Relaxed point defects in CuSi (Immm)

Each is one defect in a periodic cell, named by the atoms that it adds and removes. Nearby atoms may have rearranged, and its site needn't be the most stable one. Unless it was free, the lattice is the bulk crystal's, which may come from another functional.

Ga in place of one Cu atom (Cu29GaSi30), relaxed in r2SCAN:
60
Lattice="6.2795 5.4611 6.0421 -6.2795 5.4611 6.0421 -6.2795 -5.4611 6.0421" pbc="T T T"
Ga 0 0 2.245
Cu -3.756 -1.809 3.831
Cu -3.756 1.809 3.831
Cu -1.252 1.84 3.877
Cu 1.252 1.84 3.877
Si -5.018 0 4.839
Si -2.501 0 4.847
Si -2.518 3.647 4.843
Si 2.518 3.647 4.843
Si 0 0 4.901
Si 0 3.667 4.851
Si -5.004 -3.537 7.194
Si -5.022 0 7.236
Si -2.494 0 7.248
Si -5.004 3.537 7.194
Si -2.514 3.644 7.246
Si 2.514 3.644 7.246
Si 0 3.659 7.244
Si 0 0 7.302
Cu -1.255 1.839 8.249
Cu 1.255 1.839 8.249
Cu -3.806 5.461 8.205
Cu 3.806 5.461 8.205
Cu -6.28 -1.8 8.265
Cu -3.757 -1.8 8.258
Cu -6.28 1.8 8.265
Cu -3.757 1.8 8.258
Cu -1.268 5.461 8.253
Cu 1.268 5.461 8.253
Cu -10.055 0 9.884
Cu -7.54 0 9.875
Cu -5.019 0 9.875
Cu -2.504 0 9.884
Cu 0 0 9.896
Cu -7.532 3.621 9.919
Cu -5.027 3.621 9.919
Cu -2.524 3.652 9.873
Cu 0 3.66 9.863
Cu -2.524 7.27 9.873
Cu 0 7.263 9.863
Si -1.254 1.838 10.848
Si 1.254 1.838 10.848
Si -1.254 9.084 10.848
Si 1.254 9.084 10.848
Si -8.797 1.814 10.885
Si -6.28 1.794 10.893
Si -3.762 1.814 10.885
Si -3.778 5.461 10.889
Si -1.261 5.461 10.881
Si -1.275 1.925 13.236
Si -1.275 8.998 13.236
Si -8.794 1.817 13.288
Si -6.28 1.802 13.286
Si -3.765 1.817 13.288
Si -3.786 5.461 13.29
Si -1.257 5.461 13.278
Cu -7.535 3.622 14.291
Cu -5.024 3.622 14.291
Cu -2.522 3.661 14.3
Cu -2.522 7.261 14.3

Ga in place of one Si atom (Cu30GaSi29), relaxed in r2SCAN:
60
Lattice="6.2795 5.4611 6.0421 -6.2795 5.4611 6.0421 -6.2795 -5.4611 6.0421" pbc="T T T"
Cu 0 0 2.19
Cu -3.784 -1.832 3.84
Cu -3.784 1.832 3.84
Cu -1.28 1.841 3.803
Cu 1.28 1.841 3.803
Si -5.019 0 4.846
Si -2.548 0 4.818
Si -2.516 3.64 4.84
Si 0 3.608 4.832
Si 2.516 3.64 4.84
Si -5.021 -3.644 4.85
Ga 0 0 4.917
Si -5.021 3.644 4.85
Si -5.025 -3.641 7.247
Si -5.03 0 7.241
Si -2.513 0 7.221
Si -5.025 3.641 7.247
Si -2.509 3.639 7.242
Si 0 3.634 7.24
Si 2.509 3.639 7.242
Si 0 0 7.338
Cu -6.28 -1.817 8.237
Cu -3.767 -1.814 8.228
Cu -6.28 1.817 8.237
Cu -3.767 1.814 8.228
Cu -3.766 5.461 8.243
Cu -1.253 5.461 8.229
Cu 1.253 5.461 8.229
Cu 3.766 5.461 8.243
Cu -1.263 1.829 8.258
Cu 1.263 1.829 8.258
Cu -7.56 3.62 9.845
Cu -4.999 3.62 9.845
Cu -10.042 0 9.9
Cu -7.53 0 9.897
Cu -5.029 0 9.897
Cu -2.517 0 9.9
Cu 0 0 9.896
Cu -2.496 3.629 9.882
Cu 0 3.644 9.903
Cu -2.496 7.293 9.882
Cu 0 7.278 9.903
Si -8.796 1.822 10.883
Si -3.763 1.822 10.883
Si -1.258 1.817 10.892
Si -6.28 1.853 10.874
Si -3.732 5.461 10.86
Si -1.261 5.461 10.888
Si -1.258 9.105 10.892
Si -8.788 1.822 13.284
Si -6.28 1.827 13.282
Si -3.771 1.822 13.284
Si -1.255 1.82 13.289
Si -3.767 5.461 13.264
Si -1.249 5.461 13.283
Si -1.255 9.102 13.289
Cu -7.543 3.633 14.3
Cu -5.016 3.633 14.3
Cu -2.512 3.647 14.27
Cu -2.512 7.275 14.27

Bi in place of one Cu atom (BiCu29Si30), relaxed in r2SCAN:
60
Lattice="6.2795 5.4611 6.0421 -6.2795 5.4611 6.0421 -6.2795 -5.4611 6.0421" pbc="T T T"
Bi 0 0 1.953
Cu -3.75 -1.815 3.82
Cu -3.75 1.815 3.82
Cu -1.258 1.86 3.95
Cu 1.258 1.86 3.95
Si -5.018 0 4.834
Si -2.501 0 4.839
Si 0 3.687 4.839
Si -2.516 3.654 4.88
Si 2.516 3.654 4.88
Si 0 0 4.958
Si -4.892 -3.287 7.069
Si -4.892 3.287 7.069
Si -5.026 0 7.227
Si -2.467 0 7.23
Si 0 3.637 7.216
Si 0 0 7.332
Si -2.511 3.629 7.28
Si 2.511 3.629 7.28
Cu -1.222 5.461 8.226
Cu 1.222 5.461 8.226
Cu -6.28 -1.808 8.294
Cu -3.722 -1.723 8.323
Cu -3.722 1.723 8.323
Cu -6.28 1.808 8.294
Cu -1.246 1.841 8.254
Cu 1.246 1.841 8.254
Cu -3.643 5.461 8.33
Cu 3.643 5.461 8.33
Cu 0 3.694 9.814
Cu 0 7.228 9.814
Cu -10.059 0 9.945
Cu -7.545 0 9.87
Cu -5.014 0 9.87
Cu -2.5 0 9.945
Cu 0 0 9.904
Cu -2.53 3.646 9.863
Cu -2.53 7.276 9.863
Cu -7.537 3.601 9.992
Cu -5.022 3.601 9.992
Si -1.244 1.868 10.792
Si 1.244 1.868 10.792
Si -1.244 9.054 10.792
Si 1.244 9.054 10.792
Si -8.796 1.807 10.922
Si -6.28 1.774 10.881
Si -3.763 1.807 10.922
Si -3.779 5.461 10.881
Si -1.262 5.461 10.876
Si -1.387 2.174 13.111
Si -1.387 8.748 13.111
Si -8.791 1.832 13.323
Si -6.28 1.824 13.258
Si -3.768 1.832 13.323
Si -3.812 5.461 13.272
Si -1.254 5.461 13.269
Cu -7.526 3.62 14.296
Cu -5.033 3.62 14.296
Cu -2.558 3.738 14.365
Cu -2.558 7.184 14.365

Bi in place of one Si atom (BiCu30Si29), relaxed in r2SCAN:
60
Lattice="6.2795 5.4611 6.0421 -6.2795 5.4611 6.0421 -6.2795 -5.4611 6.0421" pbc="T T T"
Cu 0 0 2.076
Cu -1.325 1.917 3.721
Cu 1.325 1.917 3.721
Cu -3.804 -1.845 3.825
Cu -3.804 1.845 3.825
Si -2.673 0 4.782
Si 0 3.643 4.815
Si -2.527 3.655 4.832
Si 2.527 3.655 4.832
Si -5.021 -3.622 4.873
Si -5.021 3.622 4.873
Bi 0 0 5.048
Si -5.015 -3.618 7.246
Si -5.029 0 7.236
Si -2.481 0 7.221
Si -5.015 3.618 7.246
Si -2.513 3.658 7.23
Si 0 3.656 7.219
Si 2.513 3.658 7.23
Si 0 0 7.701
Cu -6.28 -1.802 8.236
Cu -3.752 -1.79 8.21
Cu -6.28 1.802 8.236
Cu -3.752 1.79 8.21
Cu -1.254 5.461 8.233
Cu 1.254 5.461 8.233
Cu -1.271 1.885 8.278
Cu 1.271 1.885 8.278
Cu -3.778 5.461 8.266
Cu 3.778 5.461 8.266
Cu -7.605 3.544 9.763
Cu -4.954 3.544 9.763
Cu -10.063 0 9.9
Cu -7.542 0 9.864
Cu -5.017 0 9.864
Cu -2.496 0 9.9
Cu -2.476 3.616 9.867
Cu 0 3.646 9.892
Cu -2.476 7.306 9.867
Cu 0 7.276 9.892
Cu 0 0 10.07
Si -3.606 5.461 10.824
Si -8.807 1.806 10.875
Si -6.28 1.818 10.857
Si -3.752 1.806 10.875
Si -1.258 1.839 10.915
Si -1.221 5.461 10.889
Si 1.221 5.461 10.889
Si -1.258 9.083 10.915
Si -8.792 1.803 13.272
Si -6.28 1.805 13.261
Si -3.767 1.803 13.272
Si -1.264 1.843 13.288
Si -3.798 5.461 13.263
Si -1.251 5.461 13.278
Si -1.264 9.079 13.288
Cu -7.551 3.576 14.32
Cu -5.008 3.576 14.32
Cu -2.528 3.671 14.252
Cu -2.528 7.251 14.252

P in place of one Cu atom (Cu29PSi30), relaxed in r2SCAN:
60
Lattice="6.2795 5.4611 6.0421 -6.2795 5.4611 6.0421 -6.2795 -5.4611 6.0421" pbc="T T T"
Cu -3.765 -1.823 3.855
Cu -3.765 1.829 3.855
Cu -1.258 1.868 3.887
Cu 1.266 1.868 3.89
Si -5.021 0.003 4.842
Si -2.495 0.003 4.827
Si 0.004 3.682 4.842
Si 0.003 0.003 4.86
Si -2.516 3.662 4.862
Si 2.524 3.662 4.862
Si -4.974 -3.575 7.209
Si -5.026 0.003 7.236
Si -2.486 0.003 7.226
Si -4.974 3.579 7.208
Si 0.005 3.656 7.237
Si 0.004 0.002 7.265
Si -2.5 3.652 7.267
Si 2.509 3.652 7.267
P -6.271 5.461 8.027
Cu -6.275 -1.848 8.23
Cu -6.275 1.853 8.231
Cu -3.747 -1.785 8.25
Cu -3.747 1.79 8.253
Cu -1.249 1.834 8.256
Cu 1.257 1.834 8.256
Cu -3.754 5.463 8.295
Cu -1.245 5.463 8.269
Cu 1.253 5.463 8.269
Cu 3.763 5.463 8.297
Cu -10.047 0.002 9.89
Cu -7.535 0.002 9.851
Cu -5.015 0.002 9.851
Cu -2.504 0.002 9.89
Cu -7.538 3.598 9.931
Cu -5.014 3.598 9.932
Cu -2.507 3.638 9.898
Cu 0.003 3.65 9.874
Cu -2.507 7.29 9.897
Cu 0.003 7.277 9.873
Si -8.796 1.804 10.904
Si -6.276 1.783 10.884
Si -3.755 1.803 10.904
Si -1.25 1.823 10.865
Si 1.258 1.823 10.863
Si -3.778 5.464 10.868
Si -1.252 5.464 10.886
Si -1.25 9.104 10.864
Si 1.258 9.104 10.863
Si -8.779 1.814 13.308
Si -6.275 1.808 13.279
Si -3.771 1.813 13.308
Si -1.295 1.884 13.253
Si -3.785 5.463 13.267
Si -1.245 5.464 13.279
Si -1.296 9.042 13.252
Cu -7.528 3.631 14.297
Cu -5.022 3.631 14.298
Cu -2.524 3.676 14.293
Cu -2.524 7.251 14.294
Cu -6.275 5.464 15.919

P in place of one Si atom (Cu30PSi29), relaxed in r2SCAN:
60
Lattice="6.2795 5.4611 6.0421 -6.2795 5.4611 6.0421 -6.2795 -5.4611 6.0421" pbc="T T T"
Cu 0 0 2.135
Cu -3.766 -1.825 3.846
Cu -3.766 1.825 3.846
Cu -1.254 1.813 3.858
Cu 1.254 1.813 3.858
Si -5.027 -3.637 4.84
Si -5.037 0 4.848
Si -2.526 0 4.827
Si -5.027 3.637 4.84
Si -2.51 3.643 4.843
Si 2.51 3.643 4.843
Si 0 3.658 4.838
P 0 0 4.86
Si -5.017 -3.633 7.245
Si -2.496 0 7.228
Si 0 0 7.241
Si -5.017 3.633 7.245
Si -2.514 3.649 7.248
Si 2.514 3.649 7.248
Si 0 3.651 7.24
Si -7.532 0 7.251
Si -5.027 0 7.251
Cu -3.759 -1.808 8.233
Cu -3.759 1.808 8.233
Cu -1.252 1.824 8.231
Cu 1.252 1.824 8.231
Cu -6.28 -1.83 8.254
Cu -6.28 1.83 8.254
Cu -3.773 5.461 8.267
Cu -1.257 5.461 8.25
Cu 1.257 5.461 8.25
Cu 3.773 5.461 8.267
Cu -10.054 0 9.881
Cu -7.541 0 9.878
Cu -5.018 0 9.878
Cu -2.505 0 9.881
Cu 0 0 9.889
Cu -7.534 3.648 9.9
Cu -5.025 3.648 9.9
Cu -2.514 3.637 9.888
Cu 0 3.64 9.877
Cu -2.514 7.286 9.888
Cu 0 7.282 9.877
Si -8.789 1.818 10.885
Si -6.28 1.803 10.88
Si -3.77 1.818 10.885
Si -1.253 1.824 10.883
Si -3.753 5.461 10.869
Si -1.243 5.461 10.891
Si -1.253 9.098 10.883
Si -8.793 1.812 13.29
Si -6.28 1.81 13.282
Si -3.766 1.812 13.29
Si -1.262 1.828 13.287
Si -3.784 5.461 13.27
Si -1.262 9.094 13.287
Cu -7.531 3.637 14.273
Cu -5.028 3.637 14.273
Cu -2.52 3.653 14.275
Cu -2.52 7.27 14.275

In in place of one Cu atom (Cu29InSi30), relaxed in r2SCAN:
60
Lattice="6.2795 5.4611 6.0421 -6.2795 5.4611 6.0421 -6.2795 -5.4611 6.0421" pbc="T T T"
Cu -3.75 -1.805 3.82
Cu -3.75 1.809 3.818
Cu -1.252 1.847 3.91
Cu 1.26 1.846 3.911
Si -5.013 0.002 4.844
Si -2.501 0.002 4.84
Si 0.004 3.676 4.848
Si -2.513 3.648 4.853
Si 2.521 3.649 4.852
Si -4.924 -3.436 7.153
Si -5.022 0.003 7.241
Si -2.478 0.002 7.241
Si -4.925 3.439 7.153
Si 0.004 3.646 7.236
Si 0.004 0.003 7.331
Si -2.493 3.627 7.252
Si 2.501 3.626 7.251
In -6.275 5.464 8.197
Cu -3.719 5.463 8.193
Cu -1.242 5.464 8.241
Cu 1.249 5.464 8.242
Cu 3.729 5.463 8.192
Cu -6.275 -1.807 8.278
Cu -3.737 -1.761 8.291
Cu -6.275 1.813 8.281
Cu -3.736 1.766 8.291
Cu -1.245 1.836 8.253
Cu 1.254 1.837 8.255
Cu -10.054 0.002 9.912
Cu -7.539 0.002 9.881
Cu -5.013 0.002 9.878
Cu -2.496 0.002 9.913
Cu -2.521 3.656 9.862
Cu 0.004 3.677 9.853
Cu -2.521 7.271 9.86
Cu 0.004 7.25 9.854
Cu -7.531 3.62 9.951
Cu -5.019 3.62 9.953
Si -1.243 1.856 10.835
Si 1.252 1.856 10.834
Si -1.244 9.069 10.836
Si 1.253 9.07 10.835
Si -8.793 1.817 10.895
Si -6.275 1.79 10.89
Si -3.758 1.816 10.895
Si -3.77 5.464 10.882
Si -1.259 5.463 10.885
Si -6.275 5.463 10.995
Si -1.347 2.025 13.196
Si -1.346 8.901 13.197
Si -8.772 1.84 13.295
Si -6.275 1.82 13.277
Si -3.778 1.84 13.294
Si -3.793 5.463 13.284
Si -1.249 5.464 13.282
Cu -7.525 3.63 14.295
Cu -5.026 3.629 14.297
Cu -2.535 3.701 14.333
Cu -2.535 7.226 14.333
Cu -6.275 5.463 15.959

In in place of one Si atom (Cu30InSi29), relaxed in r2SCAN:
60
Lattice="6.2795 5.4611 6.0421 -6.2795 5.4611 6.0421 -6.2795 -5.4611 6.0421" pbc="T T T"
Cu -1.312 1.888 3.749
Cu 1.32 1.888 3.749
Cu -3.797 -1.84 3.832
Cu -3.798 1.844 3.833
Si -2.622 0.002 4.798
Si -2.518 3.648 4.842
Si 0.004 3.602 4.823
Si 2.527 3.649 4.842
Si -5.014 -3.636 4.863
Si -5.034 0.002 4.85
Si -5.014 3.642 4.863
In 0.004 0.003 4.996
Si -7.532 -3.631 7.247
Si -5.018 -3.631 7.247
Si -7.518 0.002 7.24
Si -5.033 0.002 7.24
Si -2.501 0.002 7.211
Si -7.532 3.635 7.247
Si -5.018 3.635 7.247
Si -2.504 3.645 7.24
Si 0.004 3.638 7.234
Si 2.512 3.646 7.24
Cu -6.275 -1.809 8.238
Cu -3.758 -1.8 8.216
Cu -6.275 1.814 8.237
Cu -3.758 1.804 8.215
Cu -6.275 5.463 8.19
Cu -3.764 5.463 8.246
Cu -1.247 5.463 8.224
Cu 1.256 5.463 8.225
Cu 3.773 5.463 8.247
Cu -1.267 1.855 8.28
Cu 1.276 1.855 8.28
Cu -7.591 3.578 9.792
Cu -4.96 3.577 9.792
Cu -10.04 0.002 9.912
Cu -7.526 0.003 9.893
Cu -5.026 0.003 9.894
Cu -2.511 0.002 9.909
Cu -2.474 3.622 9.875
Cu 0.004 3.647 9.907
Cu -2.474 7.305 9.876
Cu 0.004 7.281 9.908
Cu 0.005 0.003 9.964
Si -3.649 5.463 10.84
Si -8.798 1.818 10.885
Si -3.752 1.817 10.884
Si -1.257 1.824 10.904
Si -6.275 1.864 10.866
Si -1.238 5.463 10.893
Si -1.257 9.104 10.905
Si -8.783 1.82 13.282
Si -6.275 1.828 13.277
Si -3.768 1.819 13.282
Si -3.77 5.463 13.253
Si -6.275 5.463 13.569
Cu -7.547 3.611 14.323
Cu -5.003 3.611 14.323
Cu -2.513 3.661 14.256
Cu -2.513 7.265 14.256

Ni in place of one Cu atom (Cu29NiSi30), relaxed in r2SCAN:
60
Lattice="6.2795 5.4611 6.0421 -6.2795 5.4611 6.0421 -6.2795 -5.4611 6.0421" pbc="T T T"
Cu -1.257 1.827 3.828
Cu 1.264 1.827 3.829
Cu -3.772 -1.822 3.865
Cu -3.772 1.826 3.865
Si -5.024 0.002 4.846
Si 0.004 0.003 4.769
Si -2.503 3.642 4.839
Si 0.005 3.635 4.844
Si 2.511 3.642 4.838
Si -5.019 -3.649 4.857
Si -2.509 0.002 4.853
Si -5.019 3.654 4.857
Si -7.53 0.003 7.25
Si -2.509 3.643 7.241
Si 0.004 3.641 7.246
Si 2.518 3.642 7.241
Si -7.52 -3.714 7.266
Si -5.032 -3.714 7.266
Si -5.021 0.003 7.25
Si -2.515 0.002 7.251
Si -7.519 3.718 7.266
Si -5.031 3.718 7.267
Cu -6.275 -1.837 8.208
Cu -3.771 -1.833 8.231
Cu -6.275 1.841 8.21
Cu -3.77 1.838 8.232
Cu -1.251 1.815 8.232
Cu 1.259 1.816 8.231
Cu -1.243 5.464 8.238
Cu 1.253 5.464 8.237
Ni -6.276 5.463 8.257
Cu -3.73 5.462 8.28
Cu 3.738 5.463 8.281
Cu -10.04 0.002 9.88
Cu -7.527 0.002 9.894
Cu -5.023 0.002 9.893
Cu -2.511 0.002 9.88
Cu -7.536 3.639 9.87
Cu -5.015 3.639 9.871
Cu -2.5 3.64 9.907
Cu 0.004 3.633 9.895
Cu -2.5 7.287 9.906
Cu 0.004 7.294 9.896
Si -8.782 1.824 10.881
Si -6.275 1.831 10.886
Si -3.768 1.823 10.881
Si -1.251 1.812 10.899
Si -3.763 5.464 10.895
Si -1.247 5.464 10.888
Si -1.252 9.115 10.899
Si -6.275 5.464 13.239
Si -8.789 1.823 13.283
Si -6.276 1.825 13.288
Si -3.762 1.823 13.283
Si -3.755 5.463 13.293
Cu -5.02 3.65 14.274
Cu -2.5 3.629 14.274
Cu -7.53 3.65 14.273
Cu -2.5 7.298 14.274
Cu -6.275 5.463 15.921

Ni in place of one Si atom (Cu30NiSi29), relaxed in r2SCAN:
60
Lattice="6.2795 5.4611 6.0421 -6.2795 5.4611 6.0421 -6.2795 -5.4611 6.0421" pbc="T T T"
Cu 0 0 2.235
Cu -1.273 1.867 3.788
Cu 1.273 1.867 3.788
Cu -3.767 -1.799 3.874
Cu -3.767 1.799 3.874
Si -5.029 -3.638 4.84
Ni 0 0 4.814
Si -5.029 3.638 4.84
Si -2.522 3.63 4.845
Si 0 3.594 4.848
Si 2.522 3.63 4.845
Si -4.994 0 4.863
Si -2.34 0 4.869
Si 0 0 7.061
Si -5.033 -3.651 7.238
Si -7.521 0 7.241
Si -5.038 0 7.241
Si -2.533 0 7.243
Si -5.033 3.651 7.238
Si -2.509 3.637 7.252
Si 0 3.624 7.261
Si 2.509 3.637 7.252
Cu -6.28 -1.819 8.23
Cu -3.772 -1.824 8.234
Cu -6.28 1.819 8.23
Cu -3.772 1.824 8.234
Cu -1.253 1.797 8.244
Cu 1.253 1.797 8.244
Cu -1.258 5.461 8.244
Cu 1.258 5.461 8.244
Cu -3.775 5.461 8.261
Cu 3.775 5.461 8.261
Cu -7.552 3.594 9.83
Cu -5.007 3.594 9.83
Cu -10.047 0 9.896
Cu -7.531 0 9.923
Cu -5.028 0 9.923
Cu -2.512 0 9.896
Cu 0 0 9.856
Cu -2.512 3.662 9.916
Cu 0 3.652 9.896
Cu -2.512 7.26 9.916
Cu 0 7.27 9.896
Si -8.801 1.831 10.887
Si -3.758 1.831 10.887
Si -1.251 1.823 10.882
Si -6.28 1.867 10.89
Si -3.939 5.461 10.911
Si -1.285 5.461 10.905
Si -1.251 9.099 10.882
Si -8.788 1.824 13.294
Si -6.28 1.837 13.303
Si -3.771 1.824 13.294
Si -1.247 1.81 13.28
Si -3.746 5.461 13.285
Si -1.247 9.112 13.28
Cu -2.508 3.637 14.276
Cu -7.533 3.664 14.286
Cu -5.026 3.664 14.286
Cu -2.508 7.285 14.276

Sb in place of one Cu atom (Cu29SbSi30), relaxed in r2SCAN:
60
Lattice="6.2795 5.4611 6.0421 -6.2795 5.4611 6.0421 -6.2795 -5.4611 6.0421" pbc="T T T"
Sb 0 0 2.035
Cu -3.753 -1.812 3.827
Cu -3.753 1.812 3.827
Cu -1.254 1.856 3.918
Cu 1.254 1.856 3.918
Si -5.019 0 4.838
Si -2.499 0 4.841
Si 0 3.683 4.841
Si -2.515 3.651 4.864
Si 2.515 3.651 4.864
Si 0 0 4.961
Si -4.915 -3.383 7.115
Si -4.915 3.383 7.115
Si -5.027 0 7.229
Si -2.476 0 7.234
Si 0 3.649 7.225
Si 0 0 7.339
Si -2.504 3.633 7.265
Si 2.504 3.633 7.265
Cu -1.235 5.461 8.245
Cu 1.235 5.461 8.245
Cu -6.28 -1.811 8.272
Cu -3.734 -1.747 8.301
Cu -3.734 1.747 8.301
Cu -6.28 1.811 8.272
Cu -1.25 1.843 8.258
Cu 1.25 1.843 8.258
Cu -3.69 5.461 8.29
Cu 3.69 5.461 8.29
Cu 0 3.68 9.834
Cu 0 7.242 9.834
Cu -10.056 0 9.923
Cu -7.542 0 9.864
Cu -5.017 0 9.864
Cu -2.503 0 9.923
Cu 0 0 9.902
Cu -2.527 3.649 9.869
Cu -2.527 7.273 9.869
Cu -7.534 3.605 9.961
Cu -5.025 3.605 9.961
Si -1.248 1.857 10.813
Si 1.248 1.857 10.813
Si -1.248 9.065 10.813
Si 1.248 9.065 10.813
Si -8.794 1.81 10.906
Si -6.28 1.778 10.883
Si -3.765 1.81 10.906
Si -3.781 5.461 10.883
Si -1.261 5.461 10.88
Si -1.365 2.078 13.157
Si -1.365 8.844 13.157
Si -8.784 1.828 13.307
Si -6.28 1.812 13.267
Si -3.775 1.828 13.307
Si -3.803 5.461 13.276
Si -1.252 5.461 13.271
Cu -7.53 3.618 14.3
Cu -5.029 3.618 14.3
Cu -2.546 3.714 14.343
Cu -2.546 7.208 14.343

Sb in place of one Si atom (Cu30SbSi29), relaxed in r2SCAN:
60
Lattice="6.2795 5.4611 6.0421 -6.2795 5.4611 6.0421 -6.2795 -5.4611 6.0421" pbc="T T T"
Cu -3.788 -1.837 3.831
Cu -3.789 1.841 3.833
Cu -1.303 1.895 3.761
Cu 1.31 1.895 3.762
Si -2.633 0.002 4.804
Si -2.517 3.654 4.843
Si 0.004 3.658 4.825
Si 2.526 3.654 4.843
Si -5.019 -3.627 4.861
Si -5.019 3.633 4.86
Sb 0.004 0.003 4.968
Si -5.011 -3.621 7.246
Si -7.528 0.002 7.242
Si -5.024 0.002 7.242
Si -2.489 0.002 7.231
Si -5.011 3.626 7.246
Si -2.509 3.653 7.241
Si 0.004 3.651 7.227
Si 2.517 3.654 7.24
Cu -6.275 5.464 8.136
Cu -6.275 -1.809 8.243
Cu -3.753 -1.796 8.225
Cu -6.275 1.814 8.241
Cu -3.753 1.8 8.225
Cu -1.249 5.463 8.235
Cu 1.258 5.463 8.235
Cu -1.263 1.865 8.272
Cu 1.272 1.864 8.272
Cu -3.768 5.464 8.262
Cu 3.778 5.464 8.263
Cu -7.581 3.571 9.803
Cu -4.97 3.57 9.804
Cu -10.05 0.002 9.904
Cu -7.537 0.003 9.869
Cu -5.014 0.003 9.869
Cu -2.5 0.002 9.902
Cu -2.484 3.626 9.874
Cu 0.003 3.645 9.885
Cu -2.483 7.301 9.876
Cu 0.003 7.282 9.887
Cu 0.004 0.003 9.988
Si -3.64 5.463 10.847
Si -8.796 1.812 10.885
Si -6.275 1.808 10.867
Si -3.754 1.812 10.884
Si -1.253 1.833 10.903
Si -1.221 5.463 10.887
Si 1.23 5.463 10.887
Si -1.252 9.094 10.903
Si -8.788 1.812 13.283
Si -6.275 1.814 13.27
Si -3.763 1.811 13.282
Si -1.26 1.84 13.288
Si -3.781 5.463 13.273
Si -1.259 9.087 13.288
Si -6.276 5.463 13.593
Cu -7.542 3.601 14.314
Cu -5.008 3.602 14.314
Cu -2.518 3.665 14.267
Cu -2.518 7.261 14.267
